Relaxed structures from a DFT study of P on Si's site at the stacking fault (4,1) on (0001) in SiC (P63mc); 4H polytype

They can include metastable forms, forms that only their symmetry keeps from distorting, and reference structures, such as a clean host or a free molecule. Many lattices were held, and may come from another functional. Learned potentials proposed many of the starting structures, and made any amorphous part.

A periodic cell with the fault and a point defect at one site (108 C, 1 P and 107 Si atoms, charge +1), relaxed in r2SCAN:
216
Lattice="9.2277 -5.3276 0 0 10.6552 0 0 0 22.6585" pbc="T T T"
Si 4.614 -2.664 0.002
Si 7.69 -2.664 0.002
Si 0 0 0.002
Si 3.076 0 0.002
Si 6.152 0 0.002
Si 1.538 2.664 0.002
Si 4.614 2.663 0.002
Si 7.69 2.664 0.001
Si 0 5.327 0.002
Si 3.076 5.327 0.002
Si 6.152 5.327 0.002
Si 1.538 7.991 0.002
C 4.614 -2.664 1.895
C 7.69 -2.664 1.895
C 0 0 1.895
C 3.076 0 1.895
C 6.152 0 1.895
C 1.538 2.663 1.895
C 4.614 2.664 1.895
C 7.69 2.663 1.895
C 0 5.327 1.895
C 3.076 5.327 1.895
C 6.152 5.327 1.895
C 1.538 7.991 1.895
Si 6.152 -3.552 2.517
Si 1.538 -0.888 2.517
Si 4.614 -0.888 2.517
Si 7.69 -0.888 2.517
Si 0 1.776 2.517
Si 3.076 1.776 2.517
Si 6.152 1.776 2.517
Si 1.538 4.439 2.517
Si 4.615 4.439 2.517
Si 7.69 4.439 2.517
Si 0.001 7.103 2.517
Si 3.076 7.103 2.517
C 6.152 -3.551 4.407
C 1.538 -0.888 4.407
C 4.614 -0.888 4.407
C 7.69 -0.888 4.407
C 0 1.776 4.407
C 3.077 1.776 4.407
C 6.153 1.776 4.407
C 1.538 4.439 4.407
C 4.615 4.439 4.407
C 7.691 4.44 4.407
C 0.001 7.103 4.407
C 3.076 7.103 4.407
Si 7.69 -4.44 5.033
Si 3.077 -1.777 5.033
Si 6.151 -1.775 5.035
Si 1.539 0.888 5.032
Si 4.615 0.888 5.033
Si 7.69 0.888 5.034
Si 0 3.552 5.033
Si 3.077 3.552 5.033
Si 6.154 3.552 5.035
Si 1.539 6.214 5.035
Si 4.615 6.215 5.034
Si 0 8.879 5.033
C 7.69 -4.439 6.932
C 3.076 -1.777 6.932
C 6.15 -1.775 6.935
C 1.539 0.888 6.931
C 4.615 0.888 6.932
C 7.69 0.888 6.931
C 0 3.552 6.932
C 3.077 3.552 6.932
C 6.155 3.553 6.935
C 1.539 6.212 6.935
C 4.614 6.215 6.931
C 0.001 8.878 6.932
Si 6.151 -3.551 7.55
Si 7.689 -0.887 7.55
Si -0.001 1.776 7.544
Si 3.078 1.776 7.544
Si 1.539 9.766 7.544
Si 4.611 -0.886 7.552
Si 6.154 1.776 7.55
Si 1.539 4.435 7.552
Si 4.616 4.441 7.55
Si 7.694 4.441 7.552
Si 0 7.101 7.55
Si 3.077 7.101 7.55
C 6.15 -3.55 9.444
C 9.226 -3.551 9.442
C 7.687 -0.888 9.444
C 3.078 1.777 9.442
C 6.154 1.777 9.444
C 4.617 4.44 9.444
C 0.001 7.1 9.444
C 3.075 7.1 9.444
C 1.538 9.765 9.442
C 4.607 -0.884 9.455
C 1.539 4.431 9.455
C 7.698 4.443 9.455
Si 7.685 -2.661 10.063
Si 0.011 0.006 10.052
Si 3.066 0.006 10.052
Si 6.151 0.003 10.066
Si 9.226 -0.004 10.066
Si 1.538 2.651 10.052
Si 4.619 2.666 10.063
Si 7.694 2.663 10.066
Si 3.079 5.324 10.066
Si 6.154 5.331 10.066
Si 1.538 7.985 10.063
Si 4.61 7.991 10.066
C 4.605 -2.655 11.957
C 7.686 -2.662 11.956
C 0.053 0.03 11.98
C 3.023 0.03 11.98
C 6.14 0.003 11.957
C 1.538 2.602 11.98
C 4.618 2.666 11.956
C 7.699 2.672 11.957
C 0.004 5.315 11.957
C 3.073 5.315 11.957
C 6.164 5.33 11.957
C 1.538 7.986 11.956
Si 7.685 -4.424 12.594
Si 6.146 -1.773 12.587
Si 9.212 -1.78 12.594
P 1.538 0.887 12.585
Si 4.619 0.903 12.594
Si 7.69 0.887 12.587
Si 3.092 3.548 12.595
Si 6.158 3.555 12.587
Si 1.538 6.208 12.587
Si 4.614 6.215 12.587
Si 0.012 8.867 12.594
Si 3.065 8.867 12.594
C 1.538 0.888 14.406
C 3.077 -1.777 14.471
C 6.151 -1.776 14.47
C 4.615 0.887 14.471
C 7.69 0.887 14.47
C 0 3.552 14.471
C 3.076 3.553 14.471
C 6.152 3.552 14.47
C 9.227 3.55 14.471
C 1.538 6.214 14.47
C 4.614 6.215 14.47
C 7.688 6.215 14.471
Si 6.148 -3.55 15.108
Si 9.213 -3.544 15.099
Si 4.616 -0.89 15.108
Si 7.686 -0.886 15.108
Si 3.09 1.784 15.099
Si 6.156 1.777 15.108
Si 1.538 4.442 15.108
Si 4.618 4.442 15.108
Si 7.687 4.438 15.108
Si 0 7.098 15.108
Si 3.076 7.099 15.108
Si 1.538 9.75 15.099
C 6.152 -3.552 16.994
C 1.538 -0.881 16.982
C 4.614 -0.889 16.992
C 7.69 -0.889 16.994
C 0.006 1.772 16.982
C 3.069 1.772 16.982
C 6.151 1.775 16.994
C 1.538 4.44 16.993
C 4.613 4.439 16.994
C 7.689 4.439 16.993
C 0 7.104 16.994
C 3.076 7.104 16.994
Si 3.077 -1.775 17.625
Si 6.152 -1.777 17.629
Si 1.538 0.888 17.628
Si 4.614 0.886 17.625
Si 7.69 0.887 17.629
Si 0.001 3.552 17.626
Si 3.075 3.552 17.626
Si 6.151 3.551 17.629
Si 9.226 3.552 17.625
Si 1.538 6.216 17.629
Si 4.614 6.215 17.63
Si 7.689 6.213 17.625
C 7.691 -4.439 19.514
C 3.074 -1.776 19.513
C 6.151 -1.776 19.516
C 1.538 0.888 19.514
C 4.612 0.888 19.514
C 7.69 0.888 19.517
C 0 3.55 19.514
C 3.076 3.55 19.514
C 6.152 3.552 19.516
C 1.538 6.215 19.516
C 4.614 6.215 19.517
C 0.001 8.88 19.514
Si 6.152 -3.552 20.144
Si 1.538 -0.888 20.144
Si 4.613 -0.888 20.143
Si 7.689 -0.889 20.144
Si 0 1.775 20.144
Si 3.076 1.775 20.144
Si 6.152 1.776 20.144
Si 1.538 4.439 20.143
Si 4.614 4.439 20.144
Si 7.69 4.44 20.143
Si 0 7.103 20.144
Si 3.075 7.103 20.144
C 6.152 -3.552 22.028
C 1.538 -0.888 22.028
C 4.614 -0.888 22.027
C 7.69 -0.888 22.028
C 0 1.775 22.028
C 3.076 1.775 22.028
C 6.151 1.775 22.028
C 1.538 4.439 22.027
C 4.614 4.439 22.028
C 7.69 4.44 22.027
C 0 7.103 22.028
C 3.076 7.103 22.028

A periodic cell with the fault and a point defect at one site (108 C, 1 P and 107 Si atoms, charge +1), relaxed in r2SCAN:
216
Lattice="9.2277 -5.3276 0 0 10.6552 0 0 0 22.6585" pbc="T T T"
Si 4.613 -2.664 0
Si 7.689 -2.664 0
Si -0.001 0 -0.001
Si 3.076 0 0
Si 6.151 0 0.001
Si 1.538 2.664 0
Si 4.613 2.664 0
Si 7.689 2.664 0
Si -0.001 5.327 0
Si 3.075 5.327 0.001
Si 6.151 5.327 0
Si 1.537 7.991 0
C 4.613 -2.664 1.896
C 7.689 -2.664 1.896
C 0 0 1.895
C 3.076 0 1.896
C 6.151 0 1.898
C 1.538 2.664 1.896
C 4.614 2.664 1.896
C 7.689 2.664 1.896
C 0 5.327 1.896
C 3.076 5.327 1.898
C 6.151 5.328 1.896
C 1.538 7.991 1.896
Si 6.151 -3.552 2.515
Si 1.538 -0.888 2.514
Si 4.613 -0.888 2.517
Si 7.69 -0.889 2.517
Si 0 1.776 2.514
Si 3.076 1.776 2.515
Si 6.152 1.777 2.517
Si 1.537 4.439 2.517
Si 4.614 4.439 2.517
Si 7.689 4.44 2.514
Si 0 7.103 2.515
Si 3.075 7.104 2.517
C 6.151 -3.551 4.407
C 1.537 -0.888 4.407
C 4.612 -0.888 4.41
C 7.69 -0.89 4.41
C 0 1.775 4.407
C 3.076 1.776 4.407
C 6.153 1.777 4.41
C 1.537 4.438 4.41
C 4.615 4.44 4.41
C 7.69 4.44 4.407
C 0 7.102 4.407
C 3.075 7.105 4.41
Si 7.688 -4.439 5.028
Si 3.073 -1.774 5.035
Si 6.15 -1.776 5.034
Si 1.539 0.889 5.028
Si 4.615 0.889 5.033
Si 7.69 0.887 5.033
Si 0 3.548 5.035
Si 3.077 3.552 5.033
Si 6.154 3.553 5.035
Si 1.537 6.214 5.034
Si 4.613 6.216 5.033
Si 0 8.878 5.027
C 7.688 -4.439 6.93
C 3.068 -1.772 6.943
C 6.148 -1.776 6.932
C 1.54 0.889 6.93
C 4.616 0.89 6.932
C 7.691 0.885 6.932
C 0 3.543 6.943
C 3.079 3.552 6.932
C 6.159 3.556 6.943
C 1.537 6.212 6.932
C 4.612 6.218 6.932
C 0 8.877 6.93
Si 6.147 -3.549 7.55
Si 1.527 -0.882 7.537
Si 0 1.764 7.537
Si 3.081 1.779 7.549
Si 7.7 4.445 7.537
Si 0 7.098 7.55
Si 4.612 -0.885 7.552
Si 7.687 -0.891 7.552
Si 6.156 1.775 7.551
Si 1.54 4.436 7.551
Si 4.616 4.443 7.551
Si 3.072 7.103 7.552
C 6.147 -3.55 9.442
C 4.602 -0.885 9.442
C 7.693 -0.9 9.442
C 3.08 1.778 9.442
C 6.16 1.784 9.442
C 1.534 4.428 9.442
C 4.626 4.443 9.442
C 0 7.098 9.442
C 3.067 7.112 9.442
C 1.485 -0.857 9.464
C 0 1.714 9.464
C 7.743 4.47 9.464
Si 4.607 -2.66 10.073
Si 7.673 -2.668 10.081
P 0 0 10.07
Si 3.081 0.016 10.081
Si 6.152 0 10.073
Si 1.554 2.66 10.081
Si 4.62 2.668 10.073
Si 7.701 2.652 10.08
Si 0 5.32 10.073
Si 3.076 5.328 10.073
Si 6.147 5.343 10.081
Si 1.526 7.979 10.081
C 0 0 11.891
C 4.613 -2.663 11.957
C 7.689 -2.663 11.958
C 3.077 -0.001 11.958
C 6.152 0 11.956
C 1.538 2.665 11.958
C 4.614 2.664 11.957
C 7.688 2.663 11.957
C 0 5.327 11.957
C 3.076 5.327 11.956
C 6.15 5.327 11.957
C 1.538 7.99 11.958
Si 7.675 -4.431 12.58
Si 3.078 -1.778 12.59
Si 6.148 -1.773 12.59
Si 1.552 0.896 12.58
Si 4.618 0.89 12.59
Si 7.689 0.883 12.59
Si 0 3.554 12.59
Si 3.079 3.554 12.59
Si 6.149 3.55 12.59
Si 1.538 6.211 12.59
Si 4.609 6.217 12.59
Si 0 8.862 12.58
C 7.696 -4.444 14.458
C 3.076 -1.776 14.47
C 6.152 -1.776 14.47
C 1.531 0.884 14.458
C 4.613 0.887 14.47
C 7.689 0.888 14.47
C 0 3.552 14.47
C 3.075 3.552 14.47
C 6.151 3.551 14.47
C 1.538 6.216 14.47
C 4.614 6.215 14.47
C -0.001 8.887 14.458
Si 6.152 -3.552 15.101
Si 1.539 -0.889 15.103
Si 4.614 -0.889 15.107
Si 7.69 -0.888 15.107
Si 0 1.777 15.103
Si 3.075 1.775 15.101
Si 6.151 1.776 15.107
Si 1.537 4.44 15.107
Si 4.613 4.439 15.107
Si 7.688 4.439 15.103
Si -0.001 7.104 15.101
Si 3.076 7.103 15.107
C 6.153 -3.553 16.99
C 1.537 -0.888 16.991
C 4.614 -0.889 16.994
C 7.69 -0.888 16.994
C -0.001 1.775 16.991
C 3.073 1.774 16.99
C 6.151 1.776 16.994
C 1.537 4.44 16.994
C 4.613 4.439 16.994
C 7.69 4.44 16.991
C -0.001 7.106 16.99
C 3.076 7.104 16.994
Si 7.69 -4.44 17.626
Si 3.076 -1.776 17.626
Si 6.152 -1.776 17.626
Si 1.537 0.887 17.626
Si 4.613 0.887 17.626
Si 7.689 0.888 17.626
Si 0 3.552 17.626
Si 3.075 3.551 17.626
Si 6.151 3.551 17.626
Si 1.537 6.216 17.626
Si 4.614 6.215 17.626
Si -0.001 8.88 17.626
C 7.689 -4.44 19.516
C 3.075 -1.776 19.517
C 6.151 -1.776 19.516
C 1.537 0.888 19.516
C 4.613 0.888 19.516
C 7.69 0.888 19.516
C 0 3.551 19.517
C 3.075 3.551 19.516
C 6.152 3.552 19.517
C 1.537 6.216 19.516
C 4.614 6.216 19.516
C 0 8.879 19.516
Si 6.151 -3.552 20.142
Si 1.537 -0.888 20.142
Si 4.613 -0.888 20.142
Si 7.689 -0.888 20.142
Si -0.001 1.776 20.142
Si 3.075 1.776 20.142
Si 6.151 1.776 20.142
Si 1.538 4.44 20.142
Si 4.613 4.44 20.142
Si 7.689 4.44 20.142
Si 0 7.103 20.142
Si 3.075 7.103 20.142
C 6.151 -3.552 22.029
C 1.537 -0.888 22.029
C 4.614 -0.888 22.029
C 7.689 -0.888 22.029
C 0 1.776 22.029
C 3.075 1.776 22.029
C 6.151 1.775 22.029
C 1.538 4.44 22.029
C 4.613 4.44 22.029
C 7.689 4.44 22.029
C -0.001 7.103 22.029
C 3.075 7.103 22.029

A periodic cell with the fault and a point defect at one site (108 C, 1 P and 107 Si atoms, charge +1), relaxed in r2SCAN:
216
Lattice="9.2277 -5.3276 0 0 10.6552 0 0 0 22.6585" pbc="T T T"
Si 4.614 -2.664 0.003
Si 7.69 -2.665 0.003
Si 3.076 -0.001 0.003
Si 6.152 -0.001 0.004
Si 1.538 2.663 0.003
Si 4.614 2.663 0.003
Si 7.689 2.662 0.003
Si 0.001 5.326 0.003
Si 3.076 5.327 0.004
Si 6.152 5.327 0.003
Si 1.538 7.991 0.003
Si 0 10.654 0.003
C 4.615 -2.664 1.894
C 7.691 -2.665 1.894
C 0.001 -0.001 1.894
C 3.076 -0.001 1.893
C 6.152 -0.001 1.894
C 1.539 2.663 1.893
C 4.614 2.663 1.894
C 7.69 2.663 1.894
C 0.001 5.327 1.894
C 3.077 5.327 1.894
C 6.152 5.327 1.894
C 1.538 7.991 1.894
Si 6.153 -3.553 2.519
Si 1.539 -0.889 2.519
Si 4.615 -0.889 2.519
Si 7.691 -0.889 2.519
Si 0.001 1.775 2.519
Si 3.077 1.775 2.519
Si 6.152 1.775 2.519
Si 1.539 4.439 2.519
Si 4.614 4.439 2.519
Si 7.69 4.439 2.519
Si 0.001 7.103 2.519
Si 3.077 7.103 2.519
C 6.153 -3.552 4.406
C 1.539 -0.889 4.406
C 4.615 -0.889 4.406
C 7.691 -0.889 4.406
C 0.001 1.775 4.406
C 3.077 1.775 4.406
C 6.153 1.776 4.406
C 1.539 4.439 4.406
C 4.615 4.439 4.406
C 7.691 4.439 4.406
C 0.001 7.103 4.406
C 3.077 7.103 4.406
Si 7.691 -4.44 5.035
Si 3.077 -1.777 5.035
Si 6.153 -1.776 5.035
Si 1.539 0.887 5.035
Si 4.615 0.887 5.035
Si 7.691 0.887 5.035
Si 0.001 3.551 5.035
Si 3.077 3.551 5.035
Si 6.153 3.551 5.036
Si 1.539 6.215 5.035
Si 4.615 6.215 5.035
Si 0.001 8.879 5.035
C 7.691 -4.44 6.93
C 3.077 -1.777 6.932
C 6.153 -1.776 6.931
C 1.539 0.888 6.93
C 4.615 0.887 6.93
C 7.691 0.888 6.93
C 0 3.552 6.931
C 3.077 3.552 6.93
C 6.154 3.552 6.932
C 1.539 6.215 6.93
C 4.615 6.215 6.93
C 0.001 8.879 6.931
Si 3.077 1.776 7.549
Si 6.153 -3.552 7.55
Si 1.539 -0.889 7.55
Si 4.615 -0.889 7.55
Si 7.69 -0.888 7.552
Si 0.001 1.775 7.55
Si 6.153 1.775 7.55
Si 1.539 4.44 7.55
Si 4.615 4.44 7.55
Si 7.692 4.44 7.552
Si 0.001 7.103 7.55
Si 3.077 7.102 7.552
C 6.153 -3.552 9.442
C 1.539 -0.889 9.443
C 4.615 -0.889 9.444
C 7.689 -0.887 9.446
C 0 1.776 9.443
C 3.077 1.776 9.442
C 6.153 1.776 9.444
C 1.538 4.44 9.443
C 4.616 4.44 9.443
C 7.693 4.441 9.446
C 0.001 7.103 9.442
C 3.077 7.101 9.446
Si 7.689 -2.663 10.064
Si 0.004 0.001 10.066
Si 3.077 -0.002 10.058
Si 6.15 0.001 10.066
Si 1.538 2.665 10.058
Si 4.616 2.664 10.058
Si 7.692 2.664 10.064
Si 0 5.328 10.064
Si 3.077 5.324 10.066
Si 6.154 5.329 10.064
Si 1.539 7.989 10.064
Si 4.615 7.99 10.064
C 7.689 -2.662 11.958
C 0.008 0.004 11.969
C 3.076 -0.002 11.956
C 6.146 0.004 11.969
C 9.226 0.001 11.958
C 1.537 2.664 11.956
C 4.617 2.665 11.956
C 7.693 2.665 11.958
C 3.077 5.319 11.969
C 6.156 5.328 11.958
C 1.54 7.988 11.958
C 4.614 7.988 11.958
Si 7.692 -4.437 12.579
Si 6.149 -1.776 12.579
Si 9.224 -1.773 12.576
Si 1.549 0.893 12.565
Si 4.604 0.893 12.565
Si 7.689 0.891 12.579
Si 3.077 3.54 12.565
Si 6.158 3.554 12.577
Si 1.537 6.212 12.579
Si 4.617 6.212 12.579
Si 0.005 8.878 12.58
Si 3.077 8.873 12.577
C 7.703 -4.437 14.47
C 6.143 -1.768 14.47
C 9.224 -1.774 14.469
C 1.591 0.918 14.491
C 4.561 0.918 14.491
C 7.678 0.89 14.47
C 3.077 3.489 14.491
C 6.157 3.553 14.469
C 1.542 6.202 14.47
C 4.611 6.202 14.47
C 0.009 8.887 14.47
C 3.076 8.874 14.469
Si 6.152 -3.553 15.106
Si 9.223 -3.536 15.113
Si 4.602 -0.901 15.113
Si 7.684 -0.885 15.105
P 3.076 1.775 15.1
Si 6.157 1.792 15.113
Si 1.522 4.434 15.113
Si 4.631 4.435 15.113
Si 7.697 4.443 15.106
Si 0.001 7.102 15.105
Si 3.077 7.095 15.106
Si 1.551 9.754 15.113
C 3.076 1.775 16.929
C 6.152 -3.553 16.994
C 9.226 -3.551 16.995
C 4.613 -0.891 16.994
C 7.689 -0.889 16.994
C 6.153 1.777 16.994
C 1.536 4.439 16.995
C 4.616 4.439 16.995
C 7.69 4.439 16.994
C 0 7.102 16.994
C 3.076 7.102 16.994
C 1.539 9.764 16.994
Si 6.155 -1.779 17.63
Si 9.224 -1.775 17.634
Si 1.524 0.879 17.621
Si 4.628 0.879 17.62
Si 7.693 0.885 17.63
Si 9.225 3.548 17.63
Si 3.076 3.567 17.62
Si 6.155 3.553 17.633
Si 1.538 6.218 17.63
Si 4.614 6.218 17.63
Si 7.686 6.213 17.631
Si 3.076 8.874 17.633
C 7.691 -4.44 19.517
C 6.151 -1.777 19.516
C 9.226 -1.776 19.517
C 1.544 0.89 19.505
C 4.608 0.89 19.504
C 7.689 0.887 19.516
C 3.076 3.544 19.504
C 6.153 3.551 19.517
C 1.538 6.214 19.516
C 4.614 6.214 19.516
C 0.001 8.879 19.517
C 3.076 8.877 19.517
Si 4.613 -0.89 20.144
Si 7.688 -0.888 20.148
Si 0 1.776 20.144
Si 3.076 1.775 20.145
Si 6.152 1.776 20.144
Si 1.537 4.438 20.144
Si 4.615 4.438 20.144
Si 7.691 4.439 20.148
Si 0 7.102 20.147
Si 3.076 7.101 20.148
Si 6.152 7.102 20.147
Si 1.539 9.765 20.144
C 6.152 -3.553 22.028
C 1.538 -0.887 22.026
C 4.614 -0.887 22.026
C 7.69 -0.889 22.028
C 0.002 1.774 22.026
C 3.076 1.775 22.025
C 6.151 1.774 22.026
C 1.54 4.438 22.025
C 4.613 4.438 22.026
C 7.69 4.439 22.028
C 0 7.102 22.028
C 3.076 7.103 22.028

A periodic cell with the fault and a point defect at one site (108 C, 1 P and 107 Si atoms, charge +1), relaxed in r2SCAN:
216
Lattice="9.2277 -5.3276 0 0 10.6552 0 0 0 22.6585" pbc="T T T"
Si 4.615 -2.663 -0.002
Si 7.691 -2.664 -0.002
Si 7.69 2.663 -0.002
Si 0.001 5.328 -0.002
Si 6.152 5.328 -0.002
Si 1.538 7.992 -0.002
C 4.615 -2.662 1.897
C 7.691 -2.664 1.898
C 0.001 0 1.896
C 3.077 0 1.894
C 6.153 0 1.896
C 1.538 2.664 1.894
C 4.615 2.664 1.894
C 7.69 2.663 1.897
C 0.002 5.327 1.897
C 3.077 5.328 1.896
C 6.152 5.327 1.897
C 1.539 7.993 1.898
Si 6.153 -3.552 2.515
Si 1.539 -0.886 2.513
Si 4.615 -0.886 2.513
Si 7.691 -0.888 2.514
Si 0.002 1.775 2.513
Si 3.077 1.776 2.501
Si 6.152 1.775 2.513
Si 1.54 4.439 2.513
Si 4.614 4.439 2.513
Si 7.69 4.439 2.514
Si 0.001 7.104 2.515
Si 3.077 7.104 2.514
C 6.152 -3.552 4.409
C 1.54 -0.884 4.413
C 4.613 -0.884 4.413
C 7.69 -0.888 4.407
C 0.004 1.775 4.413
C 3.076 1.776 4.397
C 6.149 1.775 4.413
C 1.541 4.437 4.413
C 4.612 4.437 4.412
C 7.691 4.439 4.407
C 0.001 7.103 4.409
C 3.077 7.104 4.407
Si 7.692 -4.44 5.032
Si 6.152 -1.775 5.032
Si 9.226 -1.775 5.034
Si 1.547 0.893 5.02
Si 4.606 0.893 5.019
Si 7.689 0.887 5.033
Si 3.076 3.542 5.019
Si 6.155 3.553 5.034
Si 1.54 6.215 5.032
Si 4.613 6.215 5.033
Si 0.001 8.881 5.033
Si 3.076 8.877 5.034
C 7.703 -4.438 6.929
C 6.144 -1.766 6.929
C 9.223 -1.774 6.931
C 7.677 0.89 6.929
C 6.156 3.554 6.931
C 1.543 6.203 6.929
C 4.61 6.203 6.929
C 0.009 8.889 6.93
C 3.076 8.874 6.931
C 1.593 0.92 6.952
C 4.559 0.92 6.951
C 3.076 3.489 6.951
Si 6.152 -3.552 7.556
Si 9.223 -3.536 7.566
Si 4.603 -0.9 7.566
Si 7.684 -0.884 7.559
P 3.076 1.776 7.557
Si 6.157 1.791 7.566
Si 1.522 4.436 7.566
Si 4.63 4.436 7.566
Si 7.696 4.443 7.559
Si 0 7.103 7.557
Si 3.076 7.096 7.559
Si 1.549 9.755 7.566
C 6.151 -3.552 9.44
C 9.226 -3.552 9.442
C 4.614 -0.889 9.442
C 7.689 -0.888 9.442
C 3.075 1.776 9.377
C 6.152 1.775 9.442
C 1.537 4.441 9.442
C 4.614 4.441 9.442
C 7.69 4.44 9.442
C -0.001 7.103 9.44
C 3.075 7.103 9.442
C 1.536 9.766 9.442
Si 7.685 -2.662 10.075
Si 3.075 -0.018 10.066
Si 6.154 -0.002 10.076
Si 9.224 0.003 10.075
Si 1.522 2.672 10.066
Si 4.629 2.672 10.066
Si 7.693 2.665 10.075
Si 3.076 5.331 10.076
Si 6.155 5.33 10.075
Si 9.225 5.326 10.076
Si 1.537 7.987 10.075
Si 4.614 7.987 10.075
C 3.075 0.008 11.944
C 1.544 2.66 11.944
C 4.606 2.66 11.944
C 4.614 -2.663 11.956
C 7.689 -2.665 11.956
C 6.151 0 11.956
C 7.689 2.663 11.955
C 0 5.328 11.956
C 3.075 5.328 11.956
C 6.15 5.327 11.956
C 9.226 5.327 11.956
C 1.537 7.992 11.956
Si 3.075 -1.775 12.582
Si 6.152 -1.776 12.588
Si 1.535 0.887 12.584
Si 4.615 0.887 12.584
Si 7.69 0.887 12.588
Si -0.001 3.551 12.582
Si 3.075 3.554 12.584
Si 6.151 3.551 12.582
Si 9.226 3.551 12.587
Si 1.537 6.216 12.588
Si 4.613 6.216 12.588
Si 7.688 6.215 12.588
C 3.075 -1.773 14.465
C 6.152 -1.776 14.47
C 1.538 0.888 14.466
C 4.613 0.888 14.466
C 7.69 0.887 14.47
C 0.002 3.55 14.466
C 3.075 3.551 14.466
C 6.149 3.55 14.465
C 9.226 3.551 14.469
C 1.538 6.216 14.469
C 4.613 6.216 14.47
C 7.688 6.215 14.469
Si 6.151 -3.552 15.104
Si 1.537 -0.888 15.102
Si 4.614 -0.887 15.102
Si 7.69 -0.889 15.102
Si -0.001 1.775 15.102
Si 3.075 1.776 15.101
Si 6.151 1.775 15.102
Si 1.538 4.44 15.102
Si 4.613 4.44 15.102
Si 7.688 4.439 15.102
Si 0 7.103 15.104
Si 3.075 7.105 15.102
C 6.151 -3.552 16.993
C 1.538 -0.888 16.992
C 4.614 -0.888 16.992
C 7.691 -0.888 16.992
C 0 1.776 16.992
C 3.076 1.776 16.992
C 6.152 1.776 16.992
C 1.538 4.44 16.992
C 4.613 4.44 16.992
C 7.689 4.439 16.992
C 0 7.103 16.993
C 3.076 7.105 16.992
Si 7.689 -4.44 17.623
Si 3.076 -1.775 17.623
Si 6.152 -1.776 17.623
Si 1.538 0.888 17.623
Si 4.614 0.888 17.623
Si 7.69 0.888 17.623
Si 0 3.551 17.623
Si 3.076 3.552 17.623
Si 6.151 3.552 17.623
Si 1.538 6.216 17.623
Si 4.613 6.216 17.623
Si -0.001 8.879 17.623
C 7.69 -4.44 19.516
C 3.076 -1.776 19.516
C 6.152 -1.776 19.516
C 1.538 0.888 19.516
C 4.614 0.888 19.516
C 7.69 0.888 19.516
C 0 3.552 19.516
C 3.076 3.552 19.516
C 6.152 3.552 19.516
C 1.538 6.216 19.516
C 4.614 6.216 19.517
C 0 8.88 19.516
Si 6.152 -3.552 20.139
Si 1.538 -0.888 20.139
Si 4.614 -0.888 20.139
Si 7.69 -0.888 20.14
Si 0 1.776 20.139
Si 3.076 1.776 20.138
Si 6.152 1.776 20.139
Si 1.538 4.44 20.139
Si 4.614 4.44 20.139
Si 7.69 4.44 20.139
Si 0 7.104 20.139
Si 3.076 7.104 20.14
C 6.153 -3.551 22.03
C 1.538 -0.888 22.029
C 4.615 -0.888 22.029
C 7.691 -0.888 22.03
C 0.001 1.776 22.029
C 3.077 1.776 22.028
C 6.153 1.776 22.028
C 1.539 4.44 22.028
C 4.614 4.44 22.029
C 7.69 4.44 22.03
C 0.001 7.104 22.03
C 3.077 7.104 22.03
Si 0.001 0 22.656
Si 3.077 0 22.654
Si 6.153 0 22.656
Si 1.538 2.664 22.654
Si 4.615 2.664 22.654
Si 3.077 5.328 22.656
